Relaxed structures: amorphous Al0.8Mg0.2O1.02N0.25 on GaN

The learned potential PET-MAD made the insulator by melting and quenching. DFT then relaxed each cell, the stacks only partly.

A periodic stack with two interfaces, and hydrogen caps where the channel is cut (Al48Ga120H18Mg12N136O69), relaxed in r2SCAN:
403
Lattice="9.5674 5.5237 0 -9.5674 5.5237 0 0 0 47.3721" pbc="T T T"
Ga 1.617 2.702 0.019
Ga -9.526 5.505 0.016
Ga -6.357 5.493 0.031
Ga 6.428 5.485 0.023
Ga -4.776 8.199 0.027
Ga 3.216 5.44 0.06
Ga -3.181 5.463 0.11
Ga 4.783 8.262 0.113
N -1.58 4.546 0.646
N 4.833 4.545 0.649
N -0.025 7.336 0.581
N 3.158 7.322 0.617
N 6.393 7.332 0.614
N -1.56 10.07 0.594
N 1.632 10.071 0.643
N 0.008 1.829 0.663
N 1.625 4.547 0.672
N -4.787 4.57 0.696
N -6.364 7.317 0.673
N -3.198 7.302 0.664
Ga -3.178 1.838 2.592
Ga -0.001 1.846 2.598
Ga -4.787 4.606 2.632
Ga -1.585 4.593 2.587
Ga 1.593 4.595 2.6
Ga 4.79 4.595 2.601
Ga -6.378 7.363 2.61
Ga -3.186 7.363 2.602
Ga -0.008 7.362 2.552
Ga 3.174 7.36 2.591
Ga -1.586 10.113 2.567
Ga 1.6 10.117 2.591
N 0 0 3.237
N -4.784 2.762 3.237
N -1.595 2.762 3.237
N 1.595 2.762 3.237
N 4.784 2.762 3.237
N -6.378 5.524 3.237
N -3.189 5.524 3.237
N 0 5.524 3.237
N 3.189 5.524 3.237
N 6.378 5.524 3.237
N -1.595 8.286 3.237
N 1.595 8.286 3.237
Ga 0 0 5.194
Ga -4.784 2.762 5.194
Ga -1.595 2.762 5.194
Ga 1.595 2.762 5.194
Ga 4.784 2.762 5.194
Ga -6.378 5.524 5.194
Ga -3.189 5.524 5.194
Ga 0 5.524 5.194
Ga 3.189 5.524 5.194
Ga 6.378 5.524 5.194
Ga -1.595 8.286 5.194
Ga 1.595 8.286 5.194
N -3.189 1.841 5.835
N 0 1.841 5.835
N 3.189 1.841 5.835
N -7.973 4.603 5.835
N -4.784 4.603 5.835
N -1.595 4.603 5.835
N 1.595 4.603 5.835
N 4.784 4.603 5.835
N 7.973 4.603 5.835
N -3.189 7.365 5.835
N 0 7.365 5.835
N 3.189 7.365 5.835
Ga -3.189 1.841 7.792
Ga 0 1.841 7.792
Ga 3.189 1.841 7.792
Ga -7.973 4.603 7.792
Ga -4.784 4.603 7.792
Ga -1.595 4.603 7.792
Ga 1.595 4.603 7.792
Ga 4.784 4.603 7.792
Ga 7.973 4.603 7.792
Ga -3.189 7.365 7.792
Ga 0 7.365 7.792
Ga 3.189 7.365 7.792
N 0 0 8.432
N -4.784 2.762 8.432
N -1.595 2.762 8.432
N 1.595 2.762 8.432
N 4.784 2.762 8.432
N -6.378 5.524 8.432
N -3.189 5.524 8.432
N 0 5.524 8.432
N 3.189 5.524 8.432
N 6.378 5.524 8.432
N -1.595 8.286 8.432
N 1.595 8.286 8.432
Ga 0 0 10.389
Ga -4.784 2.762 10.389
Ga -1.595 2.762 10.389
Ga 1.595 2.762 10.389
Ga 4.784 2.762 10.389
Ga -6.378 5.524 10.389
Ga -3.189 5.524 10.389
Ga 0 5.524 10.389
Ga 3.189 5.524 10.389
Ga 6.378 5.524 10.389
Ga -1.595 8.286 10.389
Ga 1.595 8.286 10.389
N -3.189 1.841 11.029
N 0 1.841 11.029
N 3.189 1.841 11.029
N -7.973 4.603 11.029
N -4.784 4.603 11.029
N -1.595 4.603 11.029
N 1.595 4.603 11.029
N 4.784 4.603 11.029
N 7.973 4.603 11.029
N -3.189 7.365 11.029
N 0 7.365 11.029
N 3.189 7.365 11.029
H -3.189 1.841 12.049
H 0 1.841 12.049
H 3.189 1.841 12.049
H -7.973 4.603 12.049
H -1.595 4.603 12.049
H 4.784 4.603 12.049
H -3.189 7.365 12.049
H 0 7.365 12.049
H 3.189 7.365 12.049
H -3.189 1.841 16.009
H 0 1.841 16.009
H 3.189 1.841 16.009
H -7.973 4.603 16.009
H -1.595 4.603 16.009
H 4.784 4.603 16.009
H -3.189 7.365 16.009
H 0 7.365 16.009
H 3.189 7.365 16.009
N -3.189 1.841 17.029
N 0 1.841 17.029
N 3.189 1.841 17.029
N -7.973 4.603 17.029
N -4.784 4.603 17.029
N -1.595 4.603 17.029
N 1.595 4.603 17.029
N 4.784 4.603 17.029
N 7.973 4.603 17.029
N -3.189 7.365 17.029
N 0 7.365 17.029
N 3.189 7.365 17.029
Ga 0 0 17.669
Ga -4.784 2.762 17.669
Ga -1.595 2.762 17.669
Ga 1.595 2.762 17.669
Ga 4.784 2.762 17.669
Ga -6.378 5.524 17.669
Ga -3.189 5.524 17.669
Ga 0 5.524 17.669
Ga 3.189 5.524 17.669
Ga 6.378 5.524 17.669
Ga -1.595 8.286 17.669
Ga 1.595 8.286 17.669
N 0 0 19.626
N -4.784 2.762 19.626
N -1.595 2.762 19.626
N 1.595 2.762 19.626
N 4.784 2.762 19.626
N -6.378 5.524 19.626
N -3.189 5.524 19.626
N 0 5.524 19.626
N 3.189 5.524 19.626
N 6.378 5.524 19.626
N -1.595 8.286 19.626
N 1.595 8.286 19.626
Ga -3.189 1.841 20.266
Ga 0 1.841 20.266
Ga 3.189 1.841 20.266
Ga -7.973 4.603 20.266
Ga -4.784 4.603 20.266
Ga -1.595 4.603 20.266
Ga 1.595 4.603 20.266
Ga 4.784 4.603 20.266
Ga 7.973 4.603 20.266
Ga -3.189 7.365 20.266
Ga 0 7.365 20.266
Ga 3.189 7.365 20.266
N -3.189 1.841 22.223
N 0 1.841 22.223
N 3.189 1.841 22.223
N -7.973 4.603 22.223
N -4.784 4.603 22.223
N -1.595 4.603 22.223
N 1.595 4.603 22.223
N 4.784 4.603 22.223
N 7.973 4.603 22.223
N -3.189 7.365 22.223
N 0 7.365 22.223
N 3.189 7.365 22.223
Ga 0 0 22.863
Ga -4.784 2.762 22.863
Ga -1.595 2.762 22.863
Ga 1.595 2.762 22.863
Ga 4.784 2.762 22.863
Ga -6.378 5.524 22.863
Ga -3.189 5.524 22.863
Ga 0 5.524 22.863
Ga 3.189 5.524 22.863
Ga 6.378 5.524 22.863
Ga -1.595 8.286 22.863
Ga 1.595 8.286 22.863
N 0 0 24.82
N -4.784 2.762 24.82
N -1.595 2.762 24.82
N 1.595 2.762 24.82
N 4.784 2.762 24.82
N -6.378 5.524 24.82
N -3.189 5.524 24.82
N 0 5.524 24.82
N 3.189 5.524 24.82
N 6.378 5.524 24.82
N -1.595 8.286 24.82
N 1.595 8.286 24.82
Ga 3.185 1.853 25.449
Ga 6.379 7.364 25.45
Ga 0.007 1.849 25.452
Ga -4.781 4.621 25.458
Ga -1.606 4.613 25.46
Ga 1.587 4.609 25.469
Ga 4.798 4.599 25.482
Ga 7.965 4.611 25.504
Ga -3.178 7.367 25.504
Ga -0.001 7.382 25.484
Ga 3.186 7.37 25.45
Ga 1.58 10.125 25.476
N -3.198 1.883 27.38
N 0.023 1.919 27.368
N 3.172 1.905 27.381
N -4.82 4.696 27.395
N -1.643 4.662 27.39
N 1.577 4.685 27.422
N 3.195 7.393 27.394
N 0.001 7.452 27.433
N 1.543 10.146 27.433
N 4.809 4.601 27.465
N 7.927 4.677 27.463
N -3.152 7.405 27.475
Ga -1.575 2.815 27.948
Ga -4.783 2.844 27.984
Ga -6.447 5.599 27.953
Ga -0.059 5.604 28.031
Ga 3.2 5.558 27.983
Ga -0.048 0.092 28.115
Ga 1.585 2.847 28.09
Ga 6.357 5.609 28.131
Ga -4.77 8.249 28.067
Ga 1.61 8.304 28.081
Ga -3.214 5.574 28.162
Ga -1.573 8.382 28.182
O -1.703 2.865 29.807
O -0.244 5.71 29.827
N -4.799 2.954 29.875
O 3.536 5.438 29.875
O -6.692 5.624 29.866
N -0.178 0.395 29.952
N 1.75 2.933 30
O -4.993 8.001 29.96
O 2.018 8.283 29.967
O -1.463 8.441 30.011
N -3.33 5.521 30.099
O 6.238 6.06 30.057
Al -3.187 3.708 30.504
Al 3.386 3.714 30.513
Al 1.367 1.171 30.572
Al -6.25 3.934 30.565
Al 4.619 6.751 30.589
Al -1.769 1.244 30.778
Mg -1.69 6.661 30.766
Mg 0.502 4.325 30.864
Al -4.75 6.375 30.951
Mg -0.549 9.76 31.144
Al 1.746 7.293 31.507
O -2.801 2.801 31.945
O -5.626 4.894 31.916
O 3.563 7.265 31.998
O 3.423 3.917 32.213
O 8.175 5.812 32.236
O 0.908 8.733 32.199
O 1.272 1.251 32.335
N 1.097 5.721 32.28
O -4.514 7.077 32.556
O -1.704 6.602 32.783
Mg 2.973 2.171 33.06
Al 2.44 4.889 33.327
Al -0.199 0.851 33.401
Al -0.138 6.3 33.495
Al -2.813 3.131 33.668
Al -5.52 5.051 33.727
Al -3.232 6.626 33.744
O -3.683 4.844 33.919
Al 3.91 7.46 33.887
Al 1.227 9.153 33.905
O -0.995 2.562 34
O 3.033 9.099 34.105
O 1.805 3.404 34.161
O -6.294 6.486 34.527
N 5.594 7.626 34.531
N 3.068 6.024 34.55
O 0.425 7.652 34.56
N 0.201 10.506 34.586
Al 0.228 3.463 34.96
O -0.239 5.228 34.98
Mg -1.307 9.125 35.234
N -3.109 7.581 35.308
O 6.643 4.796 35.545
Al 6.13 6.465 35.763
Al 2.601 2.095 35.891
Al 5.502 3.482 35.949
Al 0.34 6.609 36.076
O 3.708 3.602 36.165
Al 3.233 5.513 36.256
Mg -8.589 5.435 36.433
N 0.73 2.541 36.457
O -0.791 7.767 36.805
O 4.788 6.114 36.928
O -6.779 6.274 37.033
Al -2.467 7.294 37.067
O -2.526 1.714 37.169
N 1.652 6.02 37.239
O 1.918 9.275 37.44
Al -0.748 1.946 37.572
O -3.575 8.752 37.722
Mg 5.094 8.041 37.794
O -0.295 0.254 37.901
Mg 1.197 3.984 38.014
Al -6.453 4.91 38.046
O -2.529 6.036 38.205
Al 1.881 7.655 38.226
O -4.801 4.41 38.342
Mg 6.449 5.388 38.369
O -0.66 3.38 38.681
O 3.52 7.477 38.839
O 2.782 3.095 38.968
Al 4.633 3.28 38.977
Al -3.791 5.569 39.238
Mg 0.474 10.12 39.245
O -7.283 5.518 39.53
O 0.717 8.142 39.539
O -4.836 7.029 39.592
N 4.921 4.844 39.788
Al -6.62 7.113 39.833
O 7.394 6.059 39.944
Al 3.869 6.303 40.077
Al -1.167 4.18 40.18
O -2.934 4.717 40.672
O -0.322 5.578 40.654
Al 0.625 6.972 40.798
O 2.288 6.168 40.914
Al -1.072 1.167 41.032
O -0.568 2.823 41.245
O -9.306 5.483 41.209
O -6.443 3.877 41.304
Mg 6.074 5.558 41.311
O 4.928 7.143 41.286
O 2.514 1.57 41.53
Al -7.39 5.282 41.592
Mg 1.265 2.964 42.108
Al 4.159 8.407 42.183
Al -3.087 4.987 42.452
Al 2.109 6.18 42.642
O 0.805 7.438 42.615
N 7.707 6.305 42.861
Al -0.002 0.045 43.032
O -4.474 4.056 43.206
O 1.873 4.532 43.194
O -3.286 6.524 43.224
O -1.778 4.074 43.306
N -7.863 4.958 43.416
O 3.345 7.243 43.36
O 5.87 3.952 43.532
O 0.456 1.815 43.551
Al -1.287 2.35 43.697
O -0.758 9.568 43.694
Al 0.883 8.811 43.844
Al 7.31 4.902 44.055
Al -3.307 7.791 44.373
Al -7.812 6.345 44.764
Al 1.654 4.361 44.945
Al -4.827 4.537 44.884
Al 4.831 4.482 44.966
Al -1.584 4.577 45.004
Al 3.219 7.261 45.087
O -1.637 2.785 45.443
O 1.65 8.095 45.394
O 1.925 2.648 45.531
N 0.074 5.107 45.49
N 3.273 5.407 45.481
O 6.319 5.383 45.518
O -6.153 5.603 45.52
O -1.979 8.034 45.476
O -4.684 8.318 45.528
O -3.239 5.094 45.614
O 4.446 8.429 45.636
O -9.201 5.71 45.65
Ga -1.642 8.211 47.246
Ga -1.559 2.702 47.319
Ga 0.037 5.471 47.306
Ga 1.54 8.265 47.32
